Relaxed surfaces of SbIn7Y8O24 (P-1)

Miller indices refer to the conventional cell with roughly a = 8.0 Å, b = 8.1 Å, c = 8.0 Å, alpha = 90.0°, beta = 93.3°, gamma = 90.0°. A slab's termination, or an adsorbate's site, needn't be the most stable one. Unless it was free, the lattice is the bulk crystal's, which may come from another functional.

A (011) slab (14 In, 48 O, 2 Sb and 16 Y atoms), relaxed in r2SCAN with the first 30 atoms held:
80
Lattice="8.0144 0 0 -0.4392 11.422 0 0 0 26.4146" pbc="T T F"
Y 2.112 5.522 11.575
Y 6.266 5.652 11.719
O 1.788 9.429 11.688
In 0.01 2.928 11.788
In 4.017 2.928 11.788
In -0.21 8.639 11.788
In 3.797 8.639 11.788
Y 1.768 0.204 11.858
O 5.807 7.849 11.888
Y 5.922 0.333 12.002
O 3.754 0.866 12.593
O 6.001 2.83 12.57
O 7.213 10.475 12.684
O 0.378 4.767 12.816
O 2.973 6.97 13.024
O 0.9 1.719 13.39
O 3.416 3.89 13.626
O 4.173 9.588 13.667
O 5.804 5.81 13.906
O 0.026 7.79 13.858
Y 5.849 8.289 14.412
O 5.947 0.802 14.522
Y 2.043 8.431 14.552
Sb 0 0 14.659
In 4.007 0 14.659
In -0.22 5.711 14.659
In 3.788 5.711 14.659
Y 5.532 2.991 14.765
O 1.629 10.62 14.795
Y 1.727 3.133 14.905
O 0.833 7.61 7.938
O 4.405 3.941 8.03
O 3.716 9.648 8.095
O 6.207 0.637 8.206
O 0.523 2.272 8.225
Y 6.263 2.881 8.673
Sb 0.102 6 8.691
In 0.132 0.32 8.944
Y 2.447 2.988 8.903
In 4.35 0.075 8.993
In 4.136 5.738 9.037
O 5.986 6.719 9
Y 5.514 8.818 9.12
Y 1.844 8.995 9.146
O 2.049 5.169 9.222
O 2.243 0.085 9.502
O 7.562 9.67 9.6
O 4.521 1.965 9.924
O 3.449 7.617 9.949
O 7.058 4.096 10.275
O 4.673 10.279 10.645
O 0.294 6.757 10.666
O 7.732 1.04 10.886
O 2.032 3.059 11.048
O 4.268 4.97 11.058
O 7.531 3.709 15.409
O 1.776 5.724 15.355
O 3.435 1.811 15.62
O 4.08 7.601 15.598
O 6.522 9.843 15.832
O 4.624 4.453 16.349
O 7.106 6.851 16.336
O 0.331 1.205 16.61
O 1.545 8.358 16.962
O 3.793 10.504 17.011
O 1.824 3.701 17.209
In 7.484 8.684 17.396
Y 5.882 11.4 17.431
O 5.842 2.121 17.534
In 3.757 2.77 17.535
In 7.75 3.092 17.48
Y 1.455 5.874 17.525
In 3.7 8.433 17.528
Y 1.604 11.367 17.466
Y 5.607 5.958 17.738
O 3.391 6.461 18.276
O 5.658 8.143 18.284
O -0.302 10.526 18.321
O 7.479 4.953 18.374
O 2.939 1.323 18.672

A (1-10) slab (14 In, 48 O, 2 Sb and 16 Y atoms), relaxed in r2SCAN with the first 31 atoms held:
80
Lattice="8.009 0 0 -0.4135 11.445 0 0 0 26.3428" pbc="T T F"
Y 1.838 2.454 11.495
Y 5.997 2.561 11.627
O 1.594 6.415 11.595
In 3.545 5.582 11.736
Sb 7.55 5.582 11.736
In 3.339 11.304 11.736
In 7.343 11.304 11.736
Y 1.094 8.603 11.844
O 5.497 4.749 11.876
Y 5.253 8.71 11.976
O 5.323 11.221 12.495
O 3.089 9.262 12.565
O 0.126 1.701 12.746
O 6.972 7.484 12.728
O 2.666 3.913 12.96
O 0.175 10.06 13.383
O 3.166 0.819 13.574
O 3.909 6.536 13.629
O 5.533 2.747 13.834
O 7.784 4.703 13.868
Y 5.583 5.237 14.386
Y 1.796 5.39 14.517
O 5.301 9.163 14.517
In 3.523 2.65 14.602
In 7.527 2.65 14.602
In 3.316 8.373 14.602
In 7.32 8.373 14.602
O 1.331 7.583 14.687
Y 4.835 11.355 14.687
Y 1.462 0.064 14.818
O 7.27 0.597 15.336
O 0.697 4.21 7.784
O 4.051 0.755 8.027
O 3.468 6.506 8.043
O 5.412 9.007 8.078
O -0.261 10.667 8.102
Y 5.482 11.149 8.628
Y 1.528 5.748 8.843
O 7.345 6.641 8.829
In 7.424 8.699 8.757
In 7.792 2.825 8.898
O 5.698 3.531 8.908
Y 1.696 11.197 8.878
In 3.771 2.603 8.961
Y 5.316 5.705 8.955
In 3.65 8.362 8.992
O 1.717 1.91 9.239
O 1.583 8.682 9.424
O 3.095 4.443 9.92
O 6.911 1.145 10.043
O 3.979 10.229 10.023
O 4.573 7.153 10.575
O 7.032 9.41 10.772
O 0.025 3.702 10.897
O 4.014 1.862 10.987
O 1.342 11.304 11.049
O 1.502 2.809 15.286
O 2.718 10.189 15.536
O 3.838 4.539 15.594
O 6.323 6.835 15.718
O 6.798 3.908 16.213
O 4.296 1.45 16.269
O -0.27 9.589 16.297
O 1.28 5.374 16.943
O 3.537 7.503 16.867
O 1.517 0.733 17.064
O 5.125 10.617 17.139
Y 5.624 8.459 17.159
In 7.202 5.725 17.332
Y 1.338 8.388 17.307
Y 1.198 2.932 17.424
In 3.061 11.21 17.406
Sb 7.558 0.003 17.545
In 3.431 5.464 17.489
Y 5.286 3.001 17.572
O 7.187 1.953 18.091
O 3.116 3.483 18.231
O 5.388 5.159 18.218
O 7.418 7.611 18.168
O 2.23 9.782 18.534

A (110) slab (14 In, 48 O, 2 Sb and 16 Y atoms), relaxed in r2SCAN with the first 30 atoms held:
80
Lattice="8.009 0 0 0.5046 11.4686 0 0 0 26.307" pbc="T T F"
Y 6.501 2.936 11.453
Y 2.715 2.809 11.609
Sb 0.459 5.594 11.732
In 4.464 5.594 11.732
O 6.7 10.567 11.668
In 0.711 11.328 11.732
In 4.716 11.328 11.732
O 2.227 0.621 11.797
Y 6.213 8.379 11.856
Y 2.426 8.252 12.012
O 2.512 5.755 12.561
O 8.234 7.747 12.558
O 4.827 3.725 12.733
O 4.13 9.514 12.736
O 7.375 1.537 12.936
O 5.343 6.859 13.371
O 1.09 10.363 13.598
O 7.89 4.649 13.659
O 4.461 0.739 13.753
O 2.249 2.692 13.805
Y 2.297 0.164 14.32
Y 6.456 0.034 14.43
O 2.476 7.761 14.515
In 0.23 2.797 14.593
In 4.234 2.797 14.593
In 0.482 8.531 14.593
In 4.486 8.531 14.593
O 6.497 9.302 14.67
Y 2.012 5.56 14.755
Y 6.171 5.43 14.865
O 5.245 1.065 7.794
O 0.824 4.643 7.932
O 4.892 6.314 8.136
O 0.594 10.453 8.077
O 2.639 8.025 8.158
Y 2.628 5.789 8.564
In 4.455 2.582 8.848
Y 6.845 5.65 8.803
O 2.369 1.915 8.914
In 0.488 2.854 8.923
In 4.573 8.294 8.902
In 0.749 8.587 8.933
Y 6.679 11.167 9.018
O 6.43 3.493 9.132
Y 2.409 11.254 9.092
O 6.647 8.473 9.461
O 4.444 10.386 9.566
O 0.848 6.637 9.716
O 7.811 1.002 9.937
O 3.563 4.31 10.004
O 1.609 9.712 10.596
O 4.739 1.689 10.789
O 4.135 7.484 10.822
O 0.699 3.536 10.995
O 6.444 5.482 10.991
O 6.239 2.912 15.271
O 3.983 4.787 15.379
O 7.941 6.674 15.525
O 0.511 0.846 15.705
O 3.568 10.141 15.683
O 3.571 1.742 16.3
O 1.083 4.076 16.292
O 4.88 7.361 16.395
O 0.767 9.307 16.622
O 5.945 0.317 16.737
O 6.283 4.872 17.183
Y 2.791 8.557 17.166
Y 6.572 8.636 17.298
In 4.438 11.314 17.258
Y 5.853 2.694 17.407
In 4.241 5.502 17.406
O 2.339 6.411 17.416
In 8.231 5.794 17.455
Sb 0.094 0.165 17.656
Y 2.104 2.662 17.656
O 2.084 0.454 18.125
O 7.85 2.12 18.15
O 4.639 9.47 18.146
O 3.947 3.643 18.328
O 7.421 7.265 18.556

A (01-1) slab (14 In, 48 O, 2 Sb and 16 Y atoms), relaxed in r2SCAN with the first 32 atoms held:
80
Lattice="8.0144 0 0 0.4783 11.4841 0 0 0 26.2493" pbc="T T F"
Y 2.571 8.82 11.406
Y 6.724 8.679 11.539
O 2.23 4.987 11.593
Sb 0 0 11.673
In 4.007 0 11.673
In 0.239 5.742 11.673
In 4.246 5.742 11.673
Y 1.768 2.805 11.806
O 6.263 6.497 11.753
Y 5.922 2.665 11.939
O 5.947 0.157 12.471
O 3.754 2.086 12.486
O 7.656 3.924 12.663
O 0.84 9.534 12.669
O 3.431 7.407 12.89
O 0.9 1.311 13.359
O 4.618 4.756 13.52
O 3.88 10.539 13.531
O 0.485 6.595 13.731
O 6.265 8.565 13.74
Y 6.307 6.054 14.244
O 6.001 2.159 14.449
Y 2.502 5.917 14.389
In 4.017 2.943 14.527
In 8.024 2.943 14.527
In 4.256 8.685 14.527
In 8.263 8.685 14.527
O 2.033 3.727 14.606
Y 6.01 11.453 14.665
Y 2.205 11.316 14.811
O 2.247 8.805 15.315
O 8.027 10.775 15.324
O 1.331 7.003 7.669
O 4.747 10.659 7.898
O 4.058 4.81 8.047
O 0.386 0.73 8.125
O 6.146 2.458 8.105
Y 6.137 0.194 8.498
O 6.304 7.715 8.633
In 0.435 8.441 8.721
Y 2.342 0.087 8.802
In 8.105 2.709 8.853
Y 2.197 5.655 8.949
In 4.524 8.795 8.858
In 4.284 2.958 8.958
Y 5.904 5.633 8.954
O 2.443 9.405 9.126
O 2.221 2.664 9.424
O 8.012 4.79 9.42
O 7.462 10.016 9.709
O 4.641 1.069 9.921
O 3.842 6.909 9.89
O 5.152 4.146 10.545
O 0.757 7.547 10.685
O 7.754 1.983 10.828
O 4.75 9.467 10.92
O 2.502 11.451 10.997
O 4.538 6.799 15.415
O 3.473 1.107 15.463
O 7.258 4.681 15.804
O 7.451 7.519 16.125
O 5.085 10.002 16.259
O 0.343 1.853 16.365
O 4.319 3.846 16.623
O 2.087 5.656 16.668
Y 6.335 3.039 17.173
Y 2.028 3.164 17.158
O 2.272 10.816 17.203
In 4.102 5.924 17.291
In 3.758 0.288 17.427
O 5.86 0.898 17.422
In 8.202 11.413 17.352
Sb 7.994 5.821 17.545
Y 6.029 8.443 17.539
Y 1.896 8.646 17.466
O 6.032 6.074 18.048
O 3.818 7.899 18.087
O 8.121 3.923 18.191
O 7.865 9.518 18.182
O 2.963 1.835 18.431
